Relaxed structures: Fm-3m NdTe(100) on Fm-3m TiC(100)

4 cells of NdTe(100) on 9 of TiC(100), with [01-1] along [011]; the film is strained by +2.4% and +2.4% in the plane and −0.4% along its normal. The learned potential PET-MAD placed the film on the substrate, for up to three pairs of terminations. DFT then relaxed up to 6 Å on each side of the interface, with the rest of the substrate held and the rest of the film rigid, and the same atoms of each slab alone.

The interface (54 C, 16 Nd, 16 Te and 54 Ti atoms), relaxed in r2SCAN+rVV10:
140
Lattice="9.1767 0 0 0 9.1767 0 0 0 38.4" pbc="T T F"
C -0.001 0 7.308
C 3.058 0 7.308
C 6.117 0 7.308
C -0.001 3.059 7.308
C 3.058 3.059 7.308
C 6.117 3.059 7.308
C -0.001 6.118 7.308
C 3.058 6.118 7.308
C 6.117 6.118 7.308
Ti 1.528 1.53 7.409
Ti 4.587 1.53 7.409
Ti 7.646 1.53 7.409
Ti 1.528 4.589 7.409
Ti 4.587 4.589 7.409
Ti 7.646 4.589 7.409
Ti 1.528 7.648 7.409
Ti 4.587 7.648 7.409
Ti 7.646 7.648 7.409
Ti 3.058 0.002 9.498
Ti 6.117 0.002 9.498
Ti 9.176 0.002 9.498
C 1.528 1.529 9.482
C 4.587 1.529 9.482
C 7.645 1.529 9.482
Ti 3.058 3.061 9.498
Ti 6.117 3.061 9.498
Ti 9.176 3.061 9.498
C 1.528 4.588 9.482
C 4.587 4.588 9.482
C 7.645 4.588 9.482
Ti 3.058 6.12 9.498
Ti 6.117 6.12 9.498
Ti 9.176 6.12 9.498
C 1.528 7.647 9.482
C 4.587 7.647 9.482
C 7.645 7.647 9.482
C 0 -0.001 11.635
C 3.058 -0.001 11.635
C 6.117 -0.001 11.635
Ti 1.528 1.532 11.643
Ti 4.587 1.532 11.643
Ti 7.646 1.532 11.643
C 0 3.058 11.635
C 3.058 3.058 11.635
C 6.117 3.058 11.635
Ti 1.528 4.591 11.643
Ti 4.587 4.591 11.643
Ti 7.646 4.591 11.643
C 0 6.117 11.635
C 3.058 6.117 11.635
C 6.117 6.117 11.635
Ti 1.528 7.65 11.643
Ti 4.587 7.65 11.643
Ti 7.646 7.65 11.643
C 1.536 1.53 13.789
C 4.588 1.53 13.818
C 7.639 1.53 13.789
Ti -0.001 3.068 13.771
Ti 3.068 3.068 13.794
Ti 6.107 3.068 13.794
C 1.535 4.597 13.816
C 4.588 4.598 13.837
C 7.64 4.597 13.816
Ti -0.001 6.119 13.789
Ti 3.065 6.119 13.805
Ti 6.11 6.119 13.805
C 1.535 7.641 13.817
C 4.588 7.64 13.838
C 7.64 7.641 13.817
Ti -0.001 9.169 13.771
Ti 3.068 9.169 13.795
Ti 6.107 9.169 13.795
Ti 1.55 1.53 15.875
Ti 4.588 1.53 15.944
Ti 7.626 1.53 15.875
C -0.001 3.066 15.899
Ti 1.545 4.602 15.934
Ti 7.631 4.602 15.934
Ti 1.545 7.635 15.936
Ti 7.631 7.635 15.936
C -0.001 9.171 15.902
C 3.066 3.07 15.99
C 6.11 3.07 15.99
Ti 4.588 4.602 15.992
C -0.001 6.119 15.986
Ti 4.588 7.636 15.994
C 3.066 9.167 15.993
C 6.109 9.167 15.993
C 3.064 6.119 16.067
C 6.112 6.119 16.067
Ti -0.001 0.04 17.872
Ti -0.001 3.022 17.868
Ti 3.015 0.039 18.049
Ti 6.161 0.039 18.05
C 1.494 1.531 18.037
C 7.682 1.531 18.037
Ti 3.015 3.023 18.042
Ti 6.161 3.023 18.043
Ti -0.001 6.117 18.021
C 4.588 1.533 18.21
C 1.479 4.549 18.239
C 7.696 4.549 18.239
Ti 3.013 6.117 18.206
Ti 6.162 6.118 18.206
C 1.479 7.687 18.244
C 7.697 7.687 18.244
C 4.588 4.55 18.374
C 4.588 7.688 18.381
Nd 9.175 4.01 20.63
Nd 9.175 8.191 20.635
Nd 4.587 3.86 20.818
Nd 4.587 8.334 20.829
Te 2.299 1.507 21.226
Te 6.875 1.507 21.226
Te 2.357 6.098 21.28
Te 6.817 6.098 21.281
Te -0.001 3.813 24.196
Te -0.001 8.381 24.2
Te 4.588 3.796 24.275
Te 4.588 8.399 24.279
Nd 2.286 1.508 24.363
Nd 6.889 1.509 24.363
Nd 2.312 6.098 24.401
Nd 6.863 6.098 24.401
Te 2.294 1.51 27.422
Te 6.883 1.51 27.422
Te 2.294 6.098 27.422
Te 6.883 6.098 27.422
Nd 4.587 3.803 27.568
Nd 9.175 3.803 27.568
Nd 4.587 8.392 27.568
Nd 9.175 8.392 27.568
Nd 2.3 1.506 30.497
Nd 6.889 1.506 30.497
Nd 2.3 6.095 30.497
Nd 6.889 6.095 30.497
Te 0.006 3.799 30.902
Te 4.595 3.799 30.902
Te 0.006 8.387 30.902
Te 4.595 8.387 30.902

The strained slab of Fm-3m NdTe(100) alone (16 Nd and 16 Te atoms), relaxed in r2SCAN+rVV10:
32
Lattice="9.1767 0 0 0 9.1767 0 0 0 24" pbc="T T F"
Te 2.286 1.508 7.097
Te 6.88 1.513 7.098
Te 2.291 6.101 7.098
Te 6.875 6.096 7.097
Nd 4.582 3.804 7.574
Nd 9.173 3.806 7.573
Nd 4.584 8.394 7.573
Nd 9.171 8.392 7.574
Nd 2.311 1.538 10.333
Nd 6.856 1.486 10.333
Nd 2.268 6.074 10.333
Nd 6.899 6.125 10.333
Te 4.602 3.821 10.571
Te 9.154 3.791 10.571
Te 0.013 8.409 10.571
Te 4.566 8.379 10.571
Te 2.293 1.516 13.544
Te 6.882 1.516 13.544
Te 2.293 6.104 13.544
Te 6.882 6.104 13.544
Nd 4.586 3.809 13.69
Nd 9.175 3.809 13.69
Nd 4.586 8.398 13.69
Nd 9.175 8.398 13.69
Nd 2.3 1.512 16.619
Nd 6.888 1.512 16.619
Nd 2.3 6.101 16.619
Nd 6.888 6.101 16.619
Te 0.006 3.805 17.025
Te 4.594 3.805 17.025
Te 0.006 8.393 17.025
Te 4.594 8.393 17.025
